Relaxed structures: Pnnm Pd2B(010) on P4/nmm BaZrN2(001)

6 cells of Pd2B(010) on 5 of BaZrN2(001), with [001] along [120]; the film is strained by −1.0% and −1.1% in the plane and +1.7% along its normal. The learned potential PET-MAD placed the film on the substrate, for up to three pairs of terminations. DFT then relaxed up to 6 Å on each side of the interface, with the rest of the substrate held and the rest of the film rigid, and the same atoms of each slab alone.

The interface (30 B, 30 Ba, 60 N, 60 Pd and 30 Zr atoms), relaxed in r2SCAN+rVV10:
210
Lattice="4.1627 8.3253 0 -8.3253 4.1627 0 0 0 50.4" pbc="T T F"
Ba -4.155 2.078 6.784
Ba 0.007 2.078 6.784
Ba -4.155 6.241 6.784
Ba 0.008 6.241 6.784
Ba -4.155 10.404 6.784
N -6.248 4.157 7.132
N -2.086 4.157 7.132
N 2.077 4.157 7.132
N -2.085 8.32 7.132
N 2.077 8.32 7.132
Zr -6.243 4.161 9.108
Zr -2.081 4.161 9.108
Zr -6.243 8.323 9.108
Zr -2.081 8.323 9.108
Zr 2.082 8.323 9.108
N -2.082 2.079 9.845
N -4.16 4.159 9.842
N 0.002 4.159 9.842
N -6.244 6.242 9.845
N -2.082 6.242 9.845
N 2.081 6.242 9.845
N -4.16 8.322 9.842
N 0.002 8.322 9.842
N -2.082 10.404 9.845
N -4.16 12.485 9.842
Zr -4.163 2.081 10.565
Zr 0 2.081 10.565
Zr -4.163 6.244 10.565
Zr 0 6.244 10.565
Zr -4.163 10.406 10.565
N -4.163 2.081 12.555
N 0 2.081 12.555
N -4.163 6.244 12.555
N 0 6.244 12.555
N -4.163 10.407 12.555
Ba -6.244 4.163 12.737
Ba -2.081 4.163 12.737
Ba 2.081 4.163 12.737
Ba -2.081 8.325 12.737
Ba 2.081 8.325 12.737
Ba -4.163 2.081 15.282
Ba 0 2.081 15.282
Ba -4.163 6.244 15.282
Ba 0 6.244 15.282
Ba -4.163 10.407 15.282
N -6.244 4.163 15.465
N -2.081 4.163 15.465
N 2.081 4.163 15.465
N -2.081 8.325 15.465
N 2.081 8.325 15.465
Zr -6.244 4.163 17.457
Zr -2.081 4.163 17.457
Zr 2.081 4.163 17.457
Zr -2.081 8.325 17.457
Zr 2.081 8.325 17.457
N 0 0 18.191
N -2.081 2.081 18.191
N -4.163 4.163 18.191
N 0 4.163 18.191
N -6.244 6.244 18.191
N -2.081 6.244 18.191
N 2.081 6.244 18.191
N -4.163 8.325 18.191
N 0 8.325 18.191
N -2.081 10.407 18.191
Zr -4.163 2.081 18.925
Zr 0 2.081 18.925
Zr -4.163 6.244 18.925
Zr 0 6.244 18.925
Zr -4.163 10.407 18.925
N -4.163 2.081 20.916
N 0 2.081 20.916
N -4.163 6.244 20.916
N 0 6.244 20.916
N -4.163 10.407 20.916
Ba -6.244 4.163 21.099
Ba -2.081 4.163 21.099
Ba 2.081 4.163 21.099
Ba -2.081 8.325 21.099
Ba 2.081 8.325 21.099
Ba -4.163 2.081 23.644
Ba 0 2.081 23.644
Ba -4.163 6.244 23.644
Ba 0 6.244 23.644
Ba -4.163 10.407 23.644
N -6.244 4.163 23.827
N -2.081 4.163 23.827
N 2.081 4.163 23.827
N -2.081 8.325 23.827
N 2.081 8.325 23.827
Zr -6.247 4.204 25.822
Zr -2.097 4.163 25.819
Zr -6.245 8.315 25.821
Zr -2.075 8.311 25.807
Zr 2.083 8.328 25.81
N -2.101 10.427 26.418
N -0.009 4.151 26.526
N -2.081 6.233 26.528
N 2.089 6.238 26.505
N -4.16 8.315 26.502
N 0.005 8.301 26.534
N -0.002 0.031 26.574
N -2.089 2.085 26.566
N -4.174 4.205 26.581
N -6.244 6.266 26.672
Zr -4.135 10.391 27.222
Zr -0.051 10.406 27.22
Zr -0.029 2.111 27.344
Zr -0.004 6.211 27.265
Zr -4.122 6.294 27.343
N 0.122 6.201 29.237
N -0.084 10.402 29.166
N -4.151 10.463 29.187
N -4.085 6.303 29.349
Ba 2.067 8.304 29.344
N -0.085 2.057 29.362
Ba -6.312 4.29 29.5
Ba -2.43 4.014 29.591
Ba -6.187 8.27 29.659
Ba -1.595 8.42 30.029
Pd -0.154 5.574 31.172
Pd -3.861 10.31 31.159
Pd -4.04 6.691 31.436
Pd -0.635 2.142 31.498
Pd -4.931 3.811 32.18
Pd 2.153 7.415 32.232
B -0.94 3.968 32.412
B -4.011 8.639 32.41
B -2.2 1.125 32.523
B -5.398 5.799 32.616
B -2.653 11.3 32.592
B 0.225 6.759 32.735
Pd -2.614 2.964 33.342
Pd -7.136 4.948 33.32
Pd 0.036 8.691 33.373
Pd -1.375 5.675 33.523
Pd -5.544 7.717 33.484
Pd -4.15 10.391 33.704
Pd -2.734 8.058 34.102
Pd 0.033 3.276 34.234
Pd -4.192 5.349 34.362
Pd -1.5 10.886 34.442
Pd 1.29 6.045 34.477
Pd 2.722 8.898 34.472
B -3.845 3.43 35.109
B 0.294 1.402 35.191
B 1.658 4.134 35.211
B -2.523 6.254 35.214
B -1.151 8.999 35.154
B 3.011 6.948 35.282
Pd -2.125 4.304 35.985
Pd -6.314 6.395 36.007
Pd -0.796 7.13 36.009
Pd -4.927 9.153 36.044
Pd 0.602 9.886 36.015
Pd -3.549 11.98 36.041
Pd -0.749 1.896 37.003
Pd -4.915 3.975 36.961
Pd 0.619 4.666 36.989
Pd -3.54 6.742 36.985
Pd 2.013 7.446 37.037
Pd -2.164 9.519 36.969
B -1.108 3.799 37.788
B -5.271 5.88 37.788
B 0.28 6.574 37.788
B -3.883 8.655 37.788
B 1.667 9.349 37.788
B -2.496 11.43 37.788
Pd -2.837 2.929 38.605
Pd -7 5.011 38.605
Pd -1.45 5.704 38.605
Pd -5.612 7.786 38.605
Pd -0.062 8.479 38.605
Pd -4.225 10.561 38.605
Pd -0.057 3.273 39.571
Pd -4.22 5.354 39.571
Pd 1.33 6.048 39.571
Pd -2.833 8.13 39.571
Pd 2.718 8.823 39.571
Pd -1.445 10.905 39.571
B 0.272 1.373 40.397
B -3.89 3.454 40.397
B 1.66 4.148 40.397
B -2.503 6.229 40.397
B 3.047 6.923 40.397
B -1.115 9.004 40.397
Pd -2.138 4.313 41.156
Pd -6.3 6.394 41.156
Pd -0.75 7.088 41.156
Pd -4.913 9.169 41.156
Pd 0.637 9.863 41.156
Pd -3.525 11.944 41.156
Pd -0.742 1.882 42.218
Pd -4.905 3.963 42.218
Pd 0.645 4.657 42.218
Pd -3.517 6.738 42.218
Pd 2.033 7.432 42.218
Pd -2.13 9.513 42.218
B -1.095 3.794 42.998
B -5.257 5.875 42.998
B 0.293 6.569 42.998
B -3.87 8.65 42.998
B 1.68 9.344 42.998
B -2.482 11.426 42.998
Pd -2.823 2.923 43.642
Pd -6.986 5.005 43.642
Pd -1.435 5.699 43.642
Pd -5.598 7.78 43.642
Pd -0.048 8.474 43.642
Pd -4.21 10.555 43.642

The strained slab of Pnnm Pd2B(010) alone (30 B and 60 Pd atoms), relaxed in r2SCAN+rVV10:
90
Lattice="4.1627 8.3253 0 -8.3253 4.1627 0 0 0 25.6" pbc="T T F"
Pd -0.77 1.901 6.995
Pd -4.932 3.983 6.995
Pd 0.618 4.677 6.995
Pd -3.545 6.758 6.995
Pd 2.005 7.452 6.995
Pd -2.157 9.533 6.995
B -1.141 3.821 7.6
B -5.303 5.903 7.6
B 0.247 6.597 7.6
B -3.916 8.678 7.6
B 1.634 9.372 7.6
B -2.528 11.453 7.6
Pd -2.854 2.944 8.405
Pd -7.017 5.025 8.405
Pd -1.467 5.719 8.405
Pd -5.629 7.8 8.405
Pd -0.079 8.494 8.405
Pd -4.242 10.575 8.405
Pd -0.076 3.289 9.415
Pd -4.239 5.371 9.415
Pd 1.311 6.064 9.415
Pd -2.852 8.146 9.415
Pd 2.699 8.839 9.415
Pd -1.464 10.921 9.415
B 0.267 1.383 10.21
B -3.896 3.464 10.21
B 1.655 4.158 10.21
B -2.508 6.239 10.21
B 3.042 6.933 10.21
B -1.12 9.015 10.21
Pd -2.161 4.332 11.008
Pd -6.324 6.413 11.008
Pd -0.774 7.107 11.008
Pd -4.936 9.188 11.008
Pd 0.614 9.882 11.008
Pd -3.549 11.963 11.008
Pd -0.778 1.906 11.985
Pd -4.941 3.987 11.985
Pd 0.609 4.681 11.985
Pd -3.553 6.762 11.985
Pd 1.997 7.456 11.985
Pd -2.166 9.537 11.985
B -1.116 3.809 12.789
B -5.279 5.89 12.789
B 0.271 6.584 12.789
B -3.891 8.665 12.789
B 1.659 9.359 12.789
B -2.504 11.44 12.789
Pd -2.845 2.94 13.606
Pd -7.008 5.021 13.606
Pd -1.458 5.715 13.606
Pd -5.62 7.796 13.606
Pd -0.07 8.49 13.606
Pd -4.233 10.571 13.606
Pd -0.065 3.283 14.572
Pd -4.228 5.365 14.572
Pd 1.322 6.059 14.572
Pd -2.841 8.14 14.572
Pd 2.71 8.834 14.572
Pd -1.453 10.915 14.572
B 0.264 1.383 15.398
B -3.899 3.464 15.398
B 1.652 4.158 15.398
B -2.511 6.239 15.398
B 3.039 6.933 15.398
B -1.123 9.014 15.398
Pd -2.146 4.323 16.158
Pd -6.309 6.404 16.158
Pd -0.758 7.098 16.158
Pd -4.921 9.18 16.158
Pd 0.629 9.873 16.158
Pd -3.533 11.955 16.158
Pd -0.75 1.892 17.219
Pd -4.913 3.973 17.219
Pd 0.637 4.667 17.219
Pd -3.526 6.748 17.219
Pd 2.025 7.442 17.219
Pd -2.138 9.524 17.219
B -1.103 3.804 17.999
B -5.265 5.886 17.999
B 0.285 6.579 17.999
B -3.878 8.661 17.999
B 1.672 9.355 17.999
B -2.49 11.436 17.999
Pd -2.831 2.934 18.644
Pd -6.994 5.015 18.644
Pd -1.444 5.709 18.644
Pd -5.606 7.79 18.644
Pd -0.056 8.484 18.644
Pd -4.219 10.565 18.644
